Relaxed structures from a DFT study of these cases:
- the reaction Ni* + Cl* + NH3(g) → Ni(NH2)* + HCl(g) at a top Ni atom (originally bonded to 5 Cl) on NiCl2(10-14)
- the reaction Ni(NH2)* + Cl* → Ni vacancy + NiCl(NH2)(g) at a top Ni atom (originally bonded to 5 Cl) on NiCl2(10-14)
- the reaction Ni* + 2 Cl* → Ni vacancy + NiCl2(g) at a top Ni atom (originally bonded to 5 Cl) on NiCl2(10-14)
- the reaction Ni* + 2 Cl* + NH3(g) → Ni vacancy + NiCl(NH2)(g) + HCl(g) at a top Ni atom (originally bonded to 5 Cl) on NiCl2(10-14)
- the etch reaction NiCl2(s) + NH3(g) → NiCl(NH2)(g) + HCl(g) of bulk NiCl2 (R-3m)
- a top Ni atom (originally bonded to 5 Cl) carrying 1 NH2 (the surface has 1 Cl fewer) on NiCl2(10-14)

They can include metastable forms and reference structures, such as a clean host or a free molecule. Learned potentials proposed many of the starting structures, and made any amorphous part.

A slab (47 Cl, 2 H, 1 N and 24 Ni atoms, net moment 48 μB), relaxed in r2SCAN+rVV10 with the first 18 atoms held:
74
Lattice="12.4831 0 0 -4.6805 11.5724 0 0 0 27.5" pbc="T T F"
Cl 9.55 1.821 6
Cl 6.689 3.749 6
Cl 3.828 5.678 6
Cl 0.968 7.607 6
Cl -1.893 9.536 6
Cl 7.73 11.464 6
Cl 4.924 1.132 6.312
Cl 2.064 3.06 6.312
Cl -0.797 4.989 6.312
Cl 8.825 6.918 6.312
Cl 5.965 8.847 6.312
Cl 3.104 10.775 6.312
Ni 7.295 1.563 6.384
Ni 4.435 3.492 6.384
Ni 1.574 5.42 6.384
Ni -1.287 7.349 6.384
Ni 8.336 9.278 6.384
Ni 5.475 11.207 6.384
Ni 4.863 1.043 8.723
Cl 7.223 1.451 8.703
Ni 2.01 2.977 8.719
Cl 4.37 3.384 8.701
Ni -0.854 4.909 8.719
Cl 1.507 5.321 8.7
Ni 8.766 6.829 8.723
Cl -1.361 7.248 8.701
Ni 5.904 8.756 8.717
Cl 8.26 9.169 8.703
Ni 3.043 10.685 8.717
Cl 5.4 11.095 8.702
Cl 2.517 0.647 8.757
Cl -0.337 2.586 8.75
Cl 9.279 4.505 8.757
Cl 6.414 6.428 8.761
Cl 3.552 8.355 8.757
Cl 0.694 10.285 8.762
Cl 0.101 0.19 11.146
Cl 4.817 0.97 11.115
Cl 9.76 2.094 11.146
Ni -0.374 2.531 11.145
Cl 1.976 2.917 11.105
Cl -0.897 4.854 11.105
Cl 8.716 6.758 11.115
Ni 3.502 8.279 11.143
Cl 5.856 8.687 11.116
Cl 2.997 10.614 11.116
Ni 2.459 0.581 11.153
Cl 6.879 4.006 11.166
Ni 9.24 4.427 11.153
Cl 4.013 5.945 11.174
Ni 6.374 6.346 11.152
Cl 1.146 7.878 11.174
Cl -1.725 9.808 11.166
Ni 0.633 10.218 11.153
H 5.345 11.015 12.974
Ni 12.423 0.108 13.468
Cl 2.389 0.48 13.55
Ni 9.747 1.916 13.469
Ni 6.831 3.868 13.485
Ni 3.955 5.829 13.49
Ni 1.061 7.78 13.49
Ni -1.836 9.712 13.484
Cl -0.392 2.506 13.551
Cl 9.172 4.324 13.55
Cl 6.316 6.254 13.556
Cl 3.458 8.214 13.557
Cl 0.569 10.129 13.557
N 10.442 0.06 13.67
Cl 7.461 1.674 13.868
Cl 4.567 3.637 13.87
Cl 1.697 5.602 13.887
Cl -1.201 7.527 13.869
Cl 8.376 9.471 13.867
H 5.482 11.217 14.558

A slab (47 Cl, 2 H, 1 N and 24 Ni atoms, net moment 48 μB), relaxed in r2SCAN+rVV10 with the first 18 atoms held:
74
Lattice="12.4831 0 0 -4.6805 11.5724 0 0 0 27.5" pbc="T T F"
Cl 9.55 1.821 6
Cl 6.689 3.749 6
Cl 3.828 5.678 6
Cl 0.968 7.607 6
Cl -1.893 9.536 6
Cl 7.73 11.464 6
Cl 4.924 1.132 6.312
Cl 2.064 3.06 6.312
Cl -0.797 4.989 6.312
Cl 8.825 6.918 6.312
Cl 5.965 8.847 6.312
Cl 3.104 10.775 6.312
Ni 7.295 1.563 6.384
Ni 4.435 3.492 6.384
Ni 1.574 5.42 6.384
Ni -1.287 7.349 6.384
Ni 8.336 9.278 6.384
Ni 5.475 11.207 6.384
Ni 4.856 1.043 8.723
Cl 7.234 1.454 8.707
Cl -0.374 2.564 8.741
Ni 1.98 2.955 8.731
Cl 4.355 3.379 8.702
Ni -0.849 4.887 8.727
Cl 1.496 5.304 8.703
Ni 8.77 6.858 8.715
Cl -1.357 7.239 8.702
Cl 3.558 8.355 8.747
Ni 5.906 8.762 8.717
Cl 8.266 9.185 8.694
Ni 3.039 10.678 8.715
Cl 5.401 11.103 8.702
Cl 2.514 0.634 8.751
Cl 9.279 4.507 8.807
Cl 6.428 6.441 8.751
Cl 0.697 10.288 8.752
H 9.359 2.288 10.678
H 10.005 0.911 11.104
Cl 4.824 0.978 11.106
Cl 1.916 2.885 11.099
Cl 6.945 4.047 11.131
Cl -0.921 4.819 11.122
Cl 4.029 5.944 11.15
Ni 6.372 6.387 11.142
Cl 8.718 6.87 11.113
Ni 3.513 8.283 11.141
Cl 5.856 8.702 11.104
Ni 0.654 10.221 11.149
Cl 3.008 10.619 11.103
Cl 0.148 0.099 11.172
Ni 2.47 0.576 11.153
Ni -0.513 2.432 11.161
Ni 9.253 4.633 11.188
Cl 1.163 7.876 11.158
Cl -1.685 9.8 11.169
N 10.048 1.905 11.329
Ni 9.698 1.953 13.282
Ni 6.824 3.9 13.445
Ni 0.055 0.039 13.493
Cl 9.201 4.346 13.493
Ni 3.955 5.828 13.469
Cl 6.328 6.267 13.537
Ni 1.098 7.761 13.479
Cl 3.467 8.19 13.543
Ni -1.761 9.696 13.49
Cl 2.44 0.473 13.559
Cl -0.41 2.375 13.594
Cl 0.615 10.121 13.552
Cl 7.434 1.714 13.713
Cl 4.572 3.642 13.831
Cl 1.704 5.573 13.85
Cl 5.598 11.325 13.785
Cl -1.154 7.503 13.86
Cl 8.477 9.424 13.894

A slab (47 Cl, 2 H, 1 N and 24 Ni atoms, net moment 48 μB), relaxed in r2SCAN+rVV10 with the first 18 atoms held:
74
Lattice="12.4831 0 0 -4.6805 11.5724 0 0 0 27.5" pbc="T T F"
Cl 9.55 1.821 6
Cl 6.689 3.749 6
Cl 3.828 5.678 6
Cl 0.968 7.607 6
Cl -1.893 9.536 6
Cl 7.73 11.464 6
Cl 4.924 1.132 6.312
Cl 2.064 3.06 6.312
Cl -0.797 4.989 6.312
Cl 8.825 6.918 6.312
Cl 5.965 8.847 6.312
Cl 3.104 10.775 6.312
Ni 7.295 1.563 6.384
Ni 4.435 3.492 6.384
Ni 1.574 5.42 6.384
Ni -1.287 7.349 6.384
Ni 8.336 9.278 6.384
Ni 5.475 11.207 6.384
Ni 4.862 1.04 8.718
Cl 7.219 1.45 8.701
Ni 2.003 2.971 8.723
Cl 4.363 3.378 8.702
Ni -0.851 4.906 8.72
Cl 1.508 5.313 8.7
Ni 8.768 6.837 8.721
Cl -1.355 7.249 8.699
Ni 5.904 8.757 8.723
Cl 8.262 9.176 8.7
Ni 3.043 10.683 8.718
Cl 5.398 11.098 8.703
Cl 2.513 0.64 8.762
Cl -0.345 2.575 8.756
Cl 9.285 4.515 8.752
Cl 6.418 6.433 8.757
Cl 3.552 8.357 8.762
Cl 0.692 10.282 8.757
Cl 4.818 0.97 11.117
Cl 9.723 2.12 11.146
Cl 1.955 2.9 11.114
Cl 6.902 4.023 11.147
Ni 9.25 4.461 11.147
Cl -0.884 4.844 11.106
Cl 8.724 6.783 11.108
Cl 5.855 8.687 11.115
Ni 0.64 10.208 11.144
Cl 2.994 10.616 11.117
Cl 0.096 0.163 11.167
Ni 2.453 0.575 11.153
Ni -0.401 2.509 11.153
Cl 4.018 5.935 11.167
Ni 6.378 6.355 11.153
Cl 1.151 7.874 11.175
Ni 3.513 8.274 11.154
Cl -1.715 9.806 11.174
H 7.169 1.375 12.959
Ni -0.014 0.068 13.485
Ni 9.562 2.036 13.47
Cl -0.471 2.409 13.549
Ni 6.884 3.842 13.469
Ni 3.97 5.796 13.484
Ni 1.095 7.757 13.492
Ni -1.8 9.708 13.491
Cl 2.387 0.484 13.56
Cl 9.231 4.433 13.552
Cl 6.311 6.252 13.55
Cl 3.455 8.183 13.559
Cl 0.596 10.143 13.559
N 7.58 1.985 13.665
Cl 4.599 3.601 13.868
Cl 1.706 5.565 13.871
Cl -1.163 7.53 13.887
Cl 8.422 9.453 13.871
Cl 5.517 11.401 13.869
H 7.294 1.561 14.546

A molecule (1 Cl, 2 H, 1 N and 1 Ni atoms, net moment 2 μB), relaxed in r2SCAN+rVV10:
5
pbc="F F F"
Ni 0.074 -0.87 -0.203
Cl 0.114 -2.631 -1.267
N -0.039 0.799 0.363
H -0.23 1.605 -0.215
H 0.081 1.097 1.322

A molecule (1 Cl, 2 H, 1 N and 1 Ni atoms), relaxed in r2SCAN+rVV10:
5
pbc="F F F"
Ni -0.712 -0.094 -0.746
Cl -0.141 0.951 -2.371
N -0.022 -0.359 0.79
H 0.83 -0.909 0.874
H 0.045 0.411 1.453
